Relaxed point defects in TeSZn2 (I-42d)

Each is one defect in a periodic cell, named by the atoms that it adds and removes. Nearby atoms may have rearranged, and its site needn't be the most stable one. Unless it was free, the lattice is the bulk crystal's, which may come from another functional.

P in place of one S atom (PS11Te12Zn24, charge +1), loosely relaxed in r2SCAN:
48
Lattice="2.8756 -8.6268 -5.7337 2.8756 8.6268 -5.7337 8.6268 -2.8756 5.7337" pbc="T T T"
Te 5.775 -0.001 -11.403
Te 5.697 -2.858 -8.618
Te 5.959 2.591 -8.27
Zn 7.142 -1.036 -7.351
Zn 4.381 -4.6 -7.177
Zn 3.778 1.063 -7.104
P 5.918 0.723 -6.43
Te 8.469 -2.784 -5.822
S 5.777 -5.79 -5.726
Te 2.864 -3.001 -5.678
S 11.521 -0.076 -5.695
Zn 6.893 1.59 -4.45
Zn 10.14 -1.441 -4.352
Zn 4.674 -7.272 -4.285
Zn 6.978 -4.332 -4.331
Zn 12.657 -4.322 -4.323
Zn 4.51 4.34 -4.316
Zn 4.196 -1.822 -3.859
S 11.283 -2.959 -2.956
Te 8.512 0.056 -2.97
S 5.928 -8.697 -2.947
Te 8.626 -5.795 -2.899
S 5.726 2.925 -2.892
S 5.804 -2.969 -2.78
Te 2.864 0.058 -2.841
S 11.554 2.866 -2.779
Zn 9.925 1.713 -1.487
Zn 10.125 -9.856 -1.411
Zn 7.244 -7.472 -1.444
Zn 9.978 -4.163 -1.407
Zn 7.251 -1.641 -1.441
Zn 4.388 1.686 -1.426
Zn 7.113 4.157 -1.435
Zn 4.464 -4.159 -1.269
Zn 1.477 -1.653 -1.345
S 2.929 -2.912 0.002
S 8.666 -2.865 0.01
Te 5.809 -0.007 -0.024
Te 11.373 0.099 -0.014
S 8.549 2.921 -0.03
Te 5.985 -5.742 0.098
Zn 9.64 -7.15 1.404
Zn 4.213 -1.51 1.379
Zn 9.804 -1.4 1.429
Zn 7.451 1.432 1.418
Zn 7.538 -4.26 1.523
Te 5.812 -2.89 2.91
S 8.636 0.005 2.891

P in place of one S atom (PS11Te12Zn24, atomic moments summing to 0.7 μB), relaxed in r2SCAN:
48
Lattice="2.8756 -8.6268 -5.7337 2.8756 8.6268 -5.7337 8.6268 -2.8756 5.7337" pbc="T T T"
Te 5.735 -2.886 -8.608
Zn 4.291 -4.533 -7.155
Zn 7.125 -1.13 -7.2
Zn 4.356 1.143 -7.194
S 11.482 -0.014 -5.754
S 5.741 -5.749 -5.74
Te 8.59 -2.844 -5.742
P 5.736 -0.008 -5.685
Te 2.895 2.846 -5.728
Te 8.641 2.872 -5.711
S 5.746 5.741 -5.727
Zn 4.539 -7.182 -4.313
Zn 6.938 -4.303 -4.303
Zn 12.701 -4.313 -4.301
Zn 4.569 -1.436 -4.313
Zn 10.276 -1.428 -4.305
Zn 6.901 1.437 -4.321
Zn 4.548 4.305 -4.294
S 5.749 -8.627 -2.892
Te 2.861 -5.742 -2.88
Te 8.619 -5.746 -2.879
S 11.477 -2.881 -2.883
Te 2.856 -0.013 -2.851
Te 8.63 0.018 -2.853
S 11.489 2.873 -2.859
Te 8.62 5.756 -2.865
S 5.732 -2.901 -2.842
S 5.745 2.892 -2.837
Zn 7.187 -1.677 -1.451
Zn 10.066 -9.838 -1.44
Zn 7.168 -7.419 -1.447
Zn 4.31 -4.107 -1.419
Zn 10.063 -4.083 -1.434
Zn 1.433 -1.683 -1.426
Zn 4.303 1.668 -1.433
Zn 10.064 1.672 -1.427
Zn 7.185 4.093 -1.429
Te 11.469 -5.764 0.026
S 8.626 -2.875 -0.005
Te 5.755 -0.003 -0.005
S 8.617 2.874 0.003
Te 11.5 5.749 0.001
Zn 9.789 -7.198 1.416
Zn 7.422 -4.303 1.423
Zn 4.086 -1.438 1.418
Zn 9.831 -1.447 1.442
Zn 7.415 1.428 1.431
S 8.624 -0.001 2.869

P in place of one S atom (PS23Te24Zn48, charge -1), relaxed in r2SCAN:
96
Lattice="-8.6268 -8.6268 -5.7337 8.6268 -8.6268 -5.7337 5.7512 -5.7512 11.4674" pbc="T T T"
Te 0.006 -17.246 -11.46
Zn 1.67 -15.8 -10.007
Te -0.022 -14.375 -8.598
Zn -4.309 -12.707 -7.162
Zn 1.447 -12.74 -7.171
Zn 1.414 -18.394 -7.123
Te 2.892 -14.364 -5.712
S 0 -11.521 -5.738
S 5.775 -11.487 -5.735
Te -2.874 -8.637 -5.739
Te 2.866 -8.644 -5.73
Zn 4.516 -18.698 -4.306
Zn 1.144 -15.841 -4.342
Zn -1.217 -12.961 -4.307
Zn 4.555 -12.92 -4.31
Zn -4.551 -10.07 -4.304
Zn 1.193 -10.081 -4.302
Zn 6.967 -10.053 -4.275
Zn -1.219 -7.182 -4.304
Zn 4.54 -7.184 -4.31
Te 2.888 -17.233 -2.874
S 0.006 -14.359 -2.851
S 5.758 -14.367 -2.871
Te -2.876 -11.51 -2.869
Te 2.876 -11.499 -2.859
Te 8.649 -11.499 -2.868
S -5.734 -8.632 -2.885
S -0.011 -8.633 -2.872
S 5.736 -8.61 -2.884
Te -2.882 -5.753 -2.865
Te 2.866 -5.754 -2.868
Zn -1.433 -15.599 -1.461
Zn 4.32 -21.339 -1.428
Zn 4.328 -15.587 -1.438
Zn 1.436 -13.17 -1.429
Zn 7.198 -13.145 -1.441
Zn -1.448 -9.841 -1.429
Zn 4.348 -9.837 -1.431
Zn 7.22 -7.491 -1.382
Zn -4.341 -7.421 -1.425
Zn 1.441 -7.444 -1.434
Zn -1.431 -4.086 -1.432
S 2.874 -20.125 -0.009
Te 5.767 -17.247 0.002
S 2.869 -14.39 -0.005
S 8.636 -14.362 -0.002
Te -0.002 -11.494 0.01
Te 5.746 -11.518 0.022
S -2.884 -8.63 -0.002
S 2.891 -8.627 -0.001
P 8.631 -8.632 0.008
Te 0.001 -5.768 -0.012
Te 5.742 -5.742 -0.025
S 2.866 -2.871 -0.01
Zn 4.089 -18.692 1.426
Zn 1.654 -15.817 1.421
Zn 7.431 -15.798 1.429
Zn -1.68 -12.943 1.428
Zn 4.068 -12.943 1.422
Zn 9.835 -12.908 1.433
Zn 1.673 -10.044 1.437
Zn 7.486 -10.039 1.403
Zn -1.682 -7.189 1.428
Zn 4.103 -7.174 1.431
Zn 1.656 -4.306 1.428
S 2.868 -17.252 2.856
S 8.626 -17.249 2.865
Te -0.004 -14.38 2.867
Te 5.74 -14.389 2.867
Te 11.498 -14.378 2.869
S -2.876 -11.504 2.866
S 2.872 -11.5 2.871
S 8.62 -11.517 2.894
Te -0.003 -8.62 2.873
Te 5.743 -8.641 2.861
S 2.874 -5.748 2.862
Zn 4.314 -16.071 4.3
Zn 10.069 -16.06 4.303
Zn 1.44 -12.712 4.305
Zn 7.187 -12.726 4.304
Zn -1.44 -10.302 4.3
Zn 4.316 -10.28 4.295
Zn 10.08 -10.282 4.272
Zn 1.446 -6.948 4.306
Zn 4.317 -4.561 4.31
S 0.002 -11.505 5.731
S 5.744 -11.507 5.728
Te 2.866 -8.627 5.739
Te 8.62 -8.637 5.725
S 5.766 -5.768 5.729
Te 2.885 -2.892 5.714
Zn 1.196 -10.064 7.166
Zn 6.95 -10.068 7.16
Zn 4.536 -7.178 7.163
S 5.747 -8.624 8.594
Zn 7.179 -7.418 10.036
